Relaxed structures: MnSi on Ge(110)

The contact is strained to fit the semiconductor's face, in one or more orientations, and the learned potential PET-MAD chose the terminations. DFT then relaxed each cell, with the semiconductor's middle held.

A periodic cell with two interfaces (Ge106Mn61Si52), relaxed in r2SCAN:
219
Lattice="8.0266 0 0 0 11.3513 0 2.7711 4.9506 41.044" pbc="T T T"
Ge 2.007 2.838 0
Ge 6.02 2.838 0
Ge 0 4.257 0
Ge 4.013 4.257 0
Ge 2.007 8.514 0
Ge 6.02 8.514 0
Ge 0 9.932 0
Ge 4.013 9.932 0
Ge 2.007 1.419 2.007
Ge 6.02 1.419 2.007
Ge 4.013 5.676 2.007
Ge 8.027 5.676 2.007
Ge 2.007 7.095 2.007
Ge 6.02 7.095 2.007
Ge 4.013 11.351 2.007
Ge 8.027 11.351 2.007
Ge 2.007 2.838 4.013
Ge 6.02 2.838 4.013
Ge 4.013 4.257 4.013
Ge 8.027 4.257 4.013
Ge 2.007 8.514 4.013
Ge 6.02 8.514 4.013
Ge 4.013 9.932 4.013
Ge 8.027 9.932 4.013
Ge 2.007 1.419 6.02
Ge 6.02 1.419 6.02
Ge 4.013 5.676 6.02
Ge 8.027 5.676 6.02
Ge 2.007 7.095 6.02
Ge 6.02 7.095 6.02
Ge 4.013 11.351 6.02
Ge 8.027 11.351 6.02
Ge 2.015 2.841 8.044
Ge 4.034 4.241 8.048
Ge 7.993 4.223 8.045
Ge 5.993 8.521 8.044
Ge 2.016 8.572 7.957
Ge 8.009 9.892 7.95
Ge 6.016 2.781 8.06
Ge 4.027 9.994 8.062
Ge 1.938 6.988 9.797
Ge 4.121 5.89 9.865
Ge 8.114 11.3 9.919
Ge 7.889 5.682 10.025
Ge 6.094 1.35 10.107
Ge 2.071 1.444 10.113
Ge 4.07 11.255 10.23
Ge 6.046 7.419 10.256
Ge 1.845 4.042 11.524
Ge 1.926 8.078 11.94
Ge 8.787 10.189 12.045
Ge 4.203 5.543 12.325
Ge 3.991 9.576 12.254
Ge 6.687 2.146 12.383
Ge 6.801 5.349 12.481
Ge 1.136 1.719 12.611
Mn 5.646 7.65 13.045
Ge 6.466 9.958 13.232
Ge 3.798 2.257 13.376
Mn 2.795 11.417 13.442
Mn 8.366 3.846 13.492
Si 1.16 6.022 13.668
Mn 2.975 4.45 14.043
Mn 8.352 8.276 13.996
Mn 3.04 7.401 14.094
Mn 5.657 12.106 14.129
Mn 5.671 3.659 14.195
Mn 8.302 11.228 14.301
Mn 4.419 9.748 14.872
Mn 1.754 2.125 15.045
Si 7.43 2.145 15.05
Si 4.787 5.925 14.952
Mn 7.14 5.924 14.975
Si 2.065 9.681 15.003
Si 6.382 8.19 15.466
Si 3.749 11.966 15.613
Si 1.104 4.347 15.65
Si 3.72 3.436 15.992
Si 9.063 7.24 15.985
Si 6.396 10.997 15.996
Mn 2.966 5.835 16.516
Si 3.748 8.059 16.516
Mn 8.292 9.592 16.544
Mn 5.611 2.056 16.576
Si 6.449 4.259 16.593
Si 9.107 11.81 16.627
Mn 8.321 2.663 17.323
Mn 5.639 6.468 17.252
Mn 2.967 10.225 17.28
Mn 5.636 9.261 17.43
Mn 8.319 5.505 17.47
Mn 2.956 13.062 17.494
Si 7.45 7.81 18.135
Si 2.1 4.031 18.168
Mn 4.448 4.035 18.182
Mn 1.779 7.822 18.163
Si 4.768 11.591 18.155
Mn 7.115 11.599 18.195
Si 6.428 2.49 18.783
Si 3.752 6.286 18.75
Si 9.106 10.061 18.765
Si 6.422 5.333 19.142
Si 3.758 9.111 19.145
Si 9.101 12.892 19.178
Mn 8.308 3.928 19.745
Mn 5.638 7.71 19.727
Si 9.109 6.146 19.762
Si 6.424 9.924 19.77
Mn 2.959 11.491 19.75
Si 3.754 13.71 19.782
Mn 2.972 4.564 20.465
Mn 8.321 8.346 20.457
Mn 5.643 12.123 20.477
Mn 5.635 3.608 20.643
Mn 2.964 7.395 20.631
Mn 8.31 11.168 20.655
Si 4.775 5.921 21.323
Si 2.099 9.7 21.349
Si 7.445 13.488 21.347
Mn 7.127 5.935 21.355
Mn 4.448 9.718 21.369
Mn 1.768 13.495 21.381
Si 9.115 4.393 21.946
Si 6.439 8.18 21.946
Si 3.748 11.952 21.965
Si 3.75 3.435 22.339
Si 9.113 7.231 22.332
Si 6.43 11.014 22.36
Si 6.425 4.254 22.938
Mn 2.963 5.825 22.906
Si 3.744 8.045 22.942
Mn 8.312 9.606 22.934
Mn 5.632 13.386 22.937
Si 9.104 11.82 22.975
Mn 5.635 6.459 23.609
Mn 8.318 14.027 23.645
Mn 2.953 10.232 23.671
Mn 8.312 5.509 23.797
Mn 5.633 9.277 23.816
Mn 2.972 13.055 23.834
Si 2.098 4.02 24.475
Si 7.448 7.789 24.505
Si 4.763 11.582 24.532
Mn 4.449 4.051 24.552
Mn 1.769 7.839 24.564
Mn 7.115 11.622 24.587
Si 3.768 6.331 25.1
Si 6.441 13.892 25.142
Si 9.086 10.096 25.161
Si 6.419 5.323 25.458
Si 3.774 9.09 25.525
Si 9.132 12.919 25.536
Mn 8.31 3.948 26.029
Si 9.134 6.142 26.125
Mn 5.669 7.71 26.072
Si 6.406 9.921 26.126
Si 3.781 13.704 26.114
Mn 2.988 11.482 26.2
Mn 2.948 4.535 26.769
Mn 8.284 8.321 26.847
Mn 5.648 12.125 26.856
Mn 2.994 7.336 27.042
Mn 5.592 3.644 27.074
Mn 8.312 11.222 27.112
Si 4.76 5.876 27.5
Si 2.071 9.635 27.588
Si 7.487 13.552 27.574
Mn 7.141 5.893 27.668
Mn 4.398 9.622 27.759
Mn 1.881 13.512 27.761
Ge 8.939 4.292 28.417
Ge 6.384 8.083 28.526
Ge 6.424 10.683 28.726
Ge 9.258 7.271 28.883
Ge 3.84 11.918 28.856
Ge 3.566 3.569 29.004
Ge 3.93 7.703 29.296
Mn 8.449 9.675 29.462
Ge 9.225 11.991 29.482
Ge 6.131 14.558 29.501
Ge 2.819 9.85 30.237
Ge 5.397 12.546 30.797
Ge 2.811 4.791 31.088
Ge 6.708 4.975 31.101
Ge 8.822 6.233 31.092
Ge 4.681 6.35 31.236
Ge 7.462 11.257 31.38
Ge 2.797 9.33 32.869
Ge 8.628 13.237 32.894
Ge 8.862 7.816 33.002
Ge 6.882 9.296 32.967
Ge 4.734 13.453 33.014
Ge 2.648 14.719 33.042
Ge 4.797 7.927 33.069
Ge 6.748 14.862 33.083
Ge 2.771 4.951 35.024
Ge 6.784 4.951 35.024
Ge 4.778 6.369 35.024
Ge 8.791 6.369 35.024
Ge 2.771 10.626 35.024
Ge 6.784 10.626 35.024
Ge 4.778 12.045 35.024
Ge 8.791 12.045 35.024
Ge 4.778 7.788 37.031
Ge 8.791 7.788 37.031
Ge 2.771 9.207 37.031
Ge 6.784 9.207 37.031
Ge 4.778 13.464 37.031
Ge 8.791 13.464 37.031
Ge 2.771 14.883 37.031
Ge 6.784 14.883 37.031
Ge 2.771 4.951 39.037
Ge 6.784 4.951 39.037
Ge 4.778 6.369 39.037
Ge 8.791 6.369 39.037
Ge 2.771 10.626 39.037
Ge 6.784 10.626 39.037
Ge 4.778 12.045 39.037
Ge 8.791 12.045 39.037
